Relaxed surfaces of RuSi (Pm-3m)

Miller indices refer to the conventional cell with roughly a = 2.9 Å. A slab's termination, or an adsorbate's site, needn't be the most stable one. Unless it was free, the lattice is the bulk crystal's, which may come from another functional.

A (110) slab (8 Ru and 8 Si atoms), relaxed in PBEsol:
16
Lattice="2.9099 0 0 0 4.1152 0 0 0 28.8233" pbc="T T F"
Si 1.455 2.058 7.158
Ru 0 0 7.304
Si 1.455 0 9.227
Ru 0 2.058 9.328
Ru 0 0 11.346
Si 1.455 2.058 11.321
Si 1.455 0 13.375
Ru 0 2.058 13.394
Ru 0 0 15.43
Si 1.455 2.058 15.449
Si 1.455 0 17.502
Ru 0 2.058 17.477
Ru 0 0 19.496
Si 1.455 2.058 19.596
Ru 0 2.058 21.519
Si 1.455 0 21.666

A (100) slab (10 Ru and 10 Si atoms), relaxed in PBEsol:
20
Lattice="4.1152 0 0 0 4.1152 0 0 0 28.9695" pbc="T T F"
Si 2.058 0 7.529
Ru 0 0 8.727
Ru 2.058 2.058 8.727
Si 0 2.058 9.949
Si 2.058 0 10.158
Ru 0 0 11.603
Ru 2.058 2.058 11.603
Si 2.058 0 13.04
Si 0 2.058 12.995
Ru 0 0 14.485
Ru 2.058 2.058 14.485
Si 0 2.058 15.929
Si 2.058 0 15.975
Ru 0 0 17.367
Ru 2.058 2.058 17.367
Si 0 2.058 18.812
Si 2.058 0 19.02
Ru 0 0 20.243
Ru 2.058 2.058 20.243
Si 0 2.058 21.44

A (211) slab (26 Ru and 26 Si atoms), relaxed in PBEsol:
52
Lattice="5.0401 0 0 0 8.2305 0 0 0 29.8635" pbc="T T F"
Si 2.521 8.225 7.329
Ru 0.045 8.227 7.426
Si 0.788 2.069 8.377
Si 0.789 6.158 8.382
Ru 3.297 2.008 8.522
Ru 3.301 6.218 8.53
Si 4.206 4.111 9.333
Si 4.157 0 9.608
Ru 1.608 4.114 9.58
Ru 1.633 0 9.74
Si 2.487 2.071 10.762
Ru 5.007 2.076 10.826
Si 2.488 6.159 10.769
Ru 5.015 6.156 10.835
Si 0.82 4.115 11.891
Ru 3.321 4.118 11.991
Si 0.799 8.229 11.993
Ru 3.359 8.229 12.013
Si 4.183 2.065 13.144
Ru 1.662 2.055 13.161
Ru 1.668 6.176 13.179
Si 4.182 6.167 13.159
Si 2.512 -0.001 14.344
Si 2.514 4.115 14.32
Ru 5.037 4.117 14.33
Ru 0 8.229 14.362
Si 0.848 2.058 15.52
Ru 3.36 2.06 15.501
Si 0.846 6.173 15.543
Ru 3.363 6.171 15.534
Ru 1.698 0.003 16.702
Ru 1.692 4.112 16.685
Si 4.218 4.122 16.704
Si 4.217 8.223 16.719
Ru 0.001 2.059 17.85
Si 2.561 2.06 17.871
Ru 0.039 6.171 17.873
Si 2.54 6.173 17.972
Ru 3.385 4.132 19.029
Ru 3.393 8.212 19.038
Si 0.872 4.129 19.095
Si 0.873 8.217 19.101
Ru 1.728 2.058 20.124
Si 4.243 2.058 20.255
Ru 1.752 6.174 20.284
Si 4.194 6.177 20.531
Ru 0.063 0.05 21.342
Ru 0.059 4.07 21.333
Si 2.571 4.13 21.481
Si 2.572 8.219 21.486
Ru 3.315 2.061 22.438
Si 0.839 2.063 22.534

A (210) slab (24 Ru and 24 Si atoms), relaxed in PBEsol:
48
Lattice="5.8198 0 0 0 6.5067 0 0 0 30.0362" pbc="T T F"
Si 1.455 6.075 7.435
Ru 2.928 1.344 8.035
Ru 5.801 1.344 8.035
Si 1.455 3.165 8.484
Si 4.365 3.279 8.47
Ru 0.012 5.098 9.152
Ru 2.897 5.098 9.152
Si 4.365 0.555 9.744
Si 1.455 0.672 9.814
Ru 2.913 2.596 10.563
Ru 5.817 2.596 10.563
Si 1.455 4.529 11.036
Si 4.365 4.52 11.108
Ru 0 6.475 11.749
Ru 2.91 6.475 11.749
Si 1.455 1.947 12.418
Si 4.365 1.93 12.409
Ru 0.001 3.915 13.109
Ru 2.909 3.915 13.109
Si 1.455 5.844 13.706
Si 4.365 5.847 13.713
Ru 0 1.284 14.346
Ru 2.91 1.284 14.346
Si 1.455 3.254 15.025
Si 4.365 3.253 15.011
Ru 0 5.222 15.69
Ru 2.909 5.222 15.69
Si 1.455 0.66 16.323
Si 4.365 0.663 16.33
Ru 2.911 2.592 16.927
Ru 5.819 2.592 16.927
Si 1.455 4.576 17.628
Si 4.365 4.56 17.618
Ru 0 0.031 18.287
Ru 2.909 0.031 18.287
Si 1.455 1.987 18.928
Si 4.365 1.978 19
Ru 0.003 3.911 19.473
Ru 2.907 3.911 19.473
Si 4.365 5.834 20.222
Si 1.455 5.952 20.292
Ru 2.922 1.409 20.885
Ru 5.807 1.409 20.885
Si 1.455 3.227 21.566
Si 4.365 3.342 21.552
Ru 0.018 5.162 22.001
Ru 2.892 5.162 22.001
Si 4.365 0.432 22.601
